Relaxed crystal structures

NaCa3Pd8 (R3m), relaxed in r2SCAN:
{"group": "R3m", "cell": {"a": 5.396, "c": 26.439}, "sites": [["Na", "3a", 0, 0, 0], ["Ca", "3a", 0, 0, 0.1219], ["Ca", "3a", 0, 0, 0.5028], ["Ca", "3a", 0, 0, 0.6309], ["Pd", "3a", 0, 0, 0.3143], ["Pd", "3a", 0, 0, 0.8143], ["Pd", "9b", 0.166, 0.834, 0.3982], ["Pd", "9b", 0.1672, 0.8328, 0.8971]]}

YMg5Pd6 (P2/m), relaxed in r2SCAN:
{"group": "P2/m", "cell": {"a": 4.525, "b": 6.537, "c": 7.13, "beta": 107.58}, "sites": [["Y", "1a", 0, 0, 0], ["Mg", "1b", 0, 0.5, 0], ["Mg", "2m", 0.3282, 0, 0.6544], ["Mg", "2n", 0.3345, 0.5, 0.669], ["Pd", "2j", 0.5, 0.2636, 0], ["Pd", "4o", 0.1697, 0.2599, 0.3393]]}

IrPd2Be3 (P4/mmm), relaxed in r2SCAN:
{"group": "P4/mmm", "cell": {"a": 2.815, "c": 8.387}, "sites": [["Ir", "1a", 0, 0, 0], ["Pd", "2g", 0, 0, 0.335], ["Be", "1d", 0.5, 0.5, 0.5], ["Be", "2h", 0.5, 0.5, 0.1488]]}

Pd8As2Te (C2/m), relaxed in r2SCAN:
{"group": "C2/m", "cell": {"a": 15.033, "b": 4.007, "c": 6.368, "beta": 112.22}, "sites": [["Pd", "4i", 0.0926, 0, 0.4636], ["Pd", "4i", 0.176, 0, 0.9544], ["Pd", "4i", 0.3058, 0, 0.6934], ["Pd", "4i", 0.4635, 0, 0.2479], ["As", "4i", 0.3136, 0, 0.3164], ["Te", "2a", 0, 0, 0]]}
